Relaxed surfaces of Nb8Ru (I4/mmm)

Miller indices refer to the conventional cell with roughly a = 9.8 Å, c = 3.3 Å. A slab's termination, or an adsorbate's site, needn't be the most stable one. Unless it was free, the lattice is the bulk crystal's, which may come from another functional.

A (110) slab (16 Nb and 2 Ru atoms), relaxed in r2SCAN with the first 6 atoms held:
18
Lattice="3.2718 0 0 1.6359 6.9226 0 0 0 26.3742" pbc="T T F"
Nb 3.272 2.29 12.022
Nb 1.636 4.632 12.022
Nb 1.636 0 12.062
Ru 0 0 14.313
Nb 1.636 2.251 14.313
Nb 3.272 4.672 14.313
Nb 3.272 2.243 7.407
Nb 1.636 4.68 7.407
Ru 1.636 0 7.593
Nb 0 0 9.639
Nb 1.636 2.319 9.653
Nb 3.272 4.604 9.653
Nb 1.636 0 16.581
Nb 3.272 2.302 16.611
Nb 1.636 4.62 16.611
Nb 0 0 18.89
Nb 1.636 2.283 18.873
Nb 3.272 4.639 18.873

A (301) slab (40 Nb and 5 Ru atoms), relaxed in r2SCAN:
45
Lattice="8.4857 0 0 2.8383 7.9969 0 0 0 24.0787" pbc="T T F"
Nb 9.472 6.689 7.441
Nb 4.648 1.345 7.468
Nb 7.58 1.283 7.484
Nb 2.822 3.93 7.468
Nb 5.682 4.012 7.454
Nb 8.553 3.984 7.486
Nb 3.745 6.714 7.484
Nb 6.616 6.727 7.486
Ru 1.829 1.291 7.694
Nb 2.783 0.002 9.719
Nb 0.933 2.622 9.719
Nb 3.787 2.674 9.711
Nb 6.619 2.657 9.701
Nb 4.718 5.349 9.701
Nb 7.572 5.347 9.715
Nb 10.383 5.381 9.744
Nb 8.544 7.985 9.744
Ru 11.277 7.964 9.733
Nb 1.853 1.309 12.032
Nb 4.715 1.324 12.039
Nb 7.531 1.279 12.018
Nb 2.825 4 12.039
Nb 5.687 4.016 12.047
Nb 3.724 6.669 12.018
Ru 9.432 6.661 12.039
Nb 8.495 4.046 12.061
Nb 6.654 6.652 12.061
Nb 10.32 5.336 14.334
Ru 7.587 5.358 14.345
Nb 8.48 7.941 14.334
Nb 3.753 2.65 14.368
Nb 6.607 2.702 14.359
Nb 9.407 2.667 14.378
Nb 4.757 5.322 14.359
Nb 5.66 7.973 14.378
Nb 11.292 7.974 14.364
Ru 5.711 4.033 16.385
Nb 1.858 1.312 16.625
Nb 7.472 1.34 16.593
Nb 4.718 1.394 16.611
Nb 2.892 3.98 16.611
Nb 8.445 4.041 16.595
Nb 3.762 6.594 16.593
Nb 6.633 6.607 16.595
Nb 9.392 6.632 16.637

A (211) slab (32 Nb and 4 Ru atoms), relaxed in r2SCAN:
36
Lattice="7.1132 0 0 -1.1287 8.4103 0 0 0 24.4157" pbc="T T F"
Nb 2.931 0.261 7.587
Nb 2.406 3.145 7.594
Nb 2.043 6.004 7.578
Nb -0.038 3.82 8.248
Nb 0.364 0.858 8.304
Ru -0.333 6.596 8.525
Nb 4.873 1.568 9.101
Nb 4.483 4.393 9.086
Nb 4.144 7.231 9.123
Nb 2.207 2.178 10.03
Nb 1.863 5 10.04
Nb 1.453 7.801 10.077
Ru 7.081 0.009 10.882
Nb 6.715 2.735 10.89
Nb 6.343 5.624 10.873
Nb 4.571 0.583 11.801
Nb 4.143 3.37 11.759
Nb 3.774 6.199 11.765
Nb 1.79 1.225 12.615
Nb 1.458 4.019 12.651
Nb 1.089 6.848 12.656
Ru 6.393 1.799 13.534
Nb 6.002 4.595 13.542
Nb 5.631 7.483 13.526
Nb 3.779 2.418 14.338
Nb 3.369 5.219 14.376
Nb 3.025 8.041 14.385
Nb 1.488 0.24 15.314
Nb 1.088 2.988 15.293
Nb 0.749 5.826 15.33
Ru 5.566 3.623 15.891
Nb 5.997 0.95 16.112
Nb 5.27 6.398 16.168
Nb 3.429 1.548 16.829
Nb 3.189 4.214 16.837
Nb 2.826 7.074 16.822

A (101) slab (32 Nb and 4 Ru atoms), relaxed in r2SCAN:
36
Lattice="7.1132 0 0 0.3762 7.1033 0 0 0 26.1834" pbc="T T F"
Nb 2.451 0.143 7.596
Nb 0.272 2.44 7.596
Nb 5.385 5.108 7.58
Nb 4.91 2.433 8.382
Nb 2.689 4.774 8.382
Ru 0.083 0.078 8.58
Nb 2.258 2.141 9.389
Nb 7.12 4.527 9.477
Nb 4.898 6.87 9.477
Nb 6.74 1.841 10.517
Nb 4.517 4.284 10.469
Nb 2.195 6.633 10.517
Nb 4.129 1.647 11.534
Nb 1.863 4.036 11.534
Ru 6.728 6.381 11.593
Nb 1.49 1.413 12.584
Nb 6.352 3.831 12.592
Nb 4.162 6.14 12.592
Nb 5.993 1.131 13.592
Nb 3.742 3.549 13.6
Nb 1.447 5.925 13.592
Nb 3.369 0.926 14.649
Nb 1.103 3.316 14.649
Ru 5.993 5.684 14.59
Nb 0.715 0.678 15.714
Nb 5.605 3.121 15.667
Nb 3.413 5.432 15.667
Nb 5.226 0.435 16.706
Nb 0.711 5.195 16.706
Nb 2.974 2.821 16.794
Ru 5.149 4.884 17.603
Nb 2.543 0.188 17.802
Nb 0.322 2.53 17.802
Nb 4.96 2.522 18.587
Nb 2.781 4.82 18.587
Nb 7.336 6.958 18.604

A (631) slab (64 Nb and 8 Ru atoms), relaxed in r2SCAN:
72
Lattice="8.4857 0 0 -0.0293 13.8631 0 0 0 24.2079" pbc="T T F"
Nb 8.417 2.283 7.529
Nb 8.293 11.503 7.544
Nb 2.68 2.304 7.571
Nb 5.634 2.372 7.588
Nb 8.325 6.991 7.553
Nb 2.766 7.15 7.61
Nb 5.589 11.563 7.612
Nb 2.637 11.447 7.71
Ru 5.594 6.964 7.755
Nb 0.939 4.63 8.708
Nb 3.769 4.609 8.705
Nb 6.608 4.67 8.706
Nb 6.465 9.207 8.73
Nb 3.757 13.86 8.742
Nb 6.632 0.007 8.751
Nb 0.906 9.267 8.771
Ru 3.658 9.27 8.833
Nb 0.945 13.831 8.787
Nb 1.854 2.299 10.099
Nb 4.705 2.313 10.083
Nb 7.531 2.272 10.123
Nb 1.865 6.944 10.076
Nb 4.682 6.931 10.054
Nb 7.532 6.938 10.095
Ru 1.832 11.582 10.077
Nb 4.656 11.563 10.07
Nb 7.546 11.588 10.107
Ru 8.466 0.001 11.448
Nb 5.596 9.241 11.443
Nb 2.782 9.274 11.391
Nb 2.726 13.845 11.44
Nb 5.689 0.04 11.479
Nb 2.827 4.612 11.481
Nb 5.641 4.577 11.472
Nb 8.466 4.596 11.464
Nb 8.465 9.28 11.464
Nb 0.905 2.272 12.729
Nb 6.585 6.895 12.744
Nb 0.923 11.599 12.735
Nb 3.738 11.564 12.727
Nb 6.584 11.58 12.744
Nb 3.838 2.331 12.768
Ru 6.613 2.311 12.76
Nb 0.968 6.935 12.764
Nb 3.782 6.902 12.817
Nb 1.889 -0.001 14.125
Nb 4.739 0.013 14.108
Nb 7.548 0.04 14.084
Nb 1.908 4.612 14.138
Ru 4.732 4.593 14.131
Nb 7.504 4.588 14.101
Nb 4.699 9.232 14.131
Nb 7.518 9.238 14.113
Nb 1.882 9.244 14.154
Nb 5.619 2.345 15.421
Ru 2.906 6.906 15.375
Nb 5.658 6.909 15.437
Nb 2.807 2.316 15.466
Nb 8.447 2.306 15.457
Nb 0.099 6.969 15.478
Nb 5.625 11.545 15.5
Nb 8.442 11.506 15.502
Nb 2.795 11.566 15.503
Nb 3.928 4.729 16.498
Ru 0.97 9.212 16.453
Nb 3.914 0.009 16.637
Nb 0.975 4.613 16.596
Nb 3.798 9.026 16.597
Nb 0.93 13.803 16.62
Nb 6.663 0.029 16.679
Nb 6.757 4.673 16.664
Nb 6.725 9.184 16.655

A (332) slab (64 Nb and 8 Ru atoms), relaxed in r2SCAN:
72
Lattice="8.4857 0 0 0 13.8451 0 0 0 24.1873" pbc="T T F"
Nb 7.779 4.614 7.53
Nb 7.779 9.231 7.53
Nb 4.616 0 7.587
Nb 4.893 4.719 7.586
Nb 1.858 4.85 7.564
Nb 1.858 8.996 7.564
Nb 4.893 9.127 7.586
Nb 7.605 0 7.651
Ru 1.796 0 7.795
Nb 0.912 2.277 8.732
Nb 3.749 2.321 8.71
Nb 6.606 2.303 8.722
Nb 3.749 11.524 8.71
Nb 6.606 11.543 8.722
Nb 0.912 11.568 8.732
Nb 3.813 6.923 8.752
Nb 6.744 6.923 8.756
Ru 0.964 6.923 8.855
Nb 2.851 4.614 10.021
Nb 2.851 9.231 10.021
Nb 2.761 0 10.08
Nb 5.662 0 10.121
Ru 8.396 0 10.127
Nb 0.033 4.627 10.116
Nb 5.727 4.62 10.067
Nb 0.033 9.219 10.116
Nb 5.727 9.225 10.067
Nb 7.553 2.231 11.449
Nb 4.714 2.302 11.444
Nb 1.874 6.923 11.412
Nb 4.785 6.923 11.429
Ru 7.581 6.923 11.407
Nb 4.714 11.543 11.444
Nb 7.553 11.615 11.449
Nb 1.884 2.282 11.451
Nb 1.884 11.563 11.451
Nb 0.933 4.62 12.744
Nb 3.763 4.64 12.737
Nb 6.581 4.692 12.738
Nb 0.933 9.225 12.744
Nb 3.763 9.205 12.737
Nb 6.581 9.153 12.738
Nb 0.862 0 12.759
Nb 3.773 0 12.776
Ru 6.552 0 12.781
Nb 5.614 2.296 14.072
Nb 8.407 2.302 14.121
Nb 2.886 6.923 14.107
Ru 5.737 6.923 14.061
Nb 8.471 6.923 14.066
Nb 5.614 11.549 14.072
Nb 8.407 11.543 14.121
Nb 2.796 2.308 14.166
Nb 2.796 11.537 14.166
Ru 4.683 0 15.333
Nb 1.834 0 15.435
Nb 7.389 0 15.431
Nb 1.898 4.601 15.477
Nb 4.736 4.645 15.455
Nb 7.527 4.62 15.465
Nb 1.898 9.244 15.477
Nb 4.736 9.2 15.455
Nb 7.527 9.225 15.465
Ru 3.851 6.923 16.392
Nb 6.528 6.923 16.536
Nb 3.789 2.073 16.624
Nb 0.755 2.204 16.602
Nb 1.031 6.923 16.6
Nb 0.755 11.641 16.602
Nb 3.789 11.772 16.624
Nb 6.354 2.308 16.658
Nb 6.354 11.537 16.658
